Relaxed structures: WSeTe on MoTeSe

In the stack, the two sheets are strained by up to about 3% to share a cell.

The stack (Mo7Se14Te14W7), relaxed in r2SCAN+rVV10:
42
Lattice="9.0535 0 0 -4.5268 7.8406 0 0 0 24.6226" pbc="T T F"
Te 3.88 0.747 6.999
Te 0.646 1.867 6.999
Te 6.467 2.987 6.999
Te 3.233 4.107 6.999
Te 0 5.227 6.999
Te -3.233 6.347 6.999
Te 2.587 7.467 6.999
Mo 0 0 8.853
Mo 5.82 1.12 8.851
Mo 2.587 2.241 8.852
Mo -0.647 3.359 8.851
Mo 5.174 4.48 8.852
Mo 1.94 5.601 8.852
Mo -1.294 6.721 8.852
Se 3.88 0.748 10.463
Se 0.651 1.867 10.458
Se 6.467 2.983 10.461
Se 3.236 4.11 10.458
Se -0.002 5.226 10.453
Se -3.234 6.346 10.462
Se 2.584 7.47 10.461
Te 5.485 0.918 14.148
Te 6.129 4.278 14.15
Te 3.545 6.515 14.15
Te -2.276 7.639 14.149
Te -0.341 2.038 14.152
Te 2.896 3.153 14.152
Te 0.312 5.398 14.157
W 0.31 0.17 16.009
W 3.544 1.289 16.009
W 6.776 2.411 16.009
W 0.956 3.53 16.01
W 4.189 4.65 16.009
W -1.631 5.771 16.009
W 1.605 6.892 16.009
Se 5.484 0.917 17.622
Se -0.337 2.037 17.623
Se 2.897 3.156 17.623
Se 6.13 4.277 17.622
Se 0.309 5.397 17.622
Se 3.544 6.517 17.623
Se -2.277 7.637 17.623
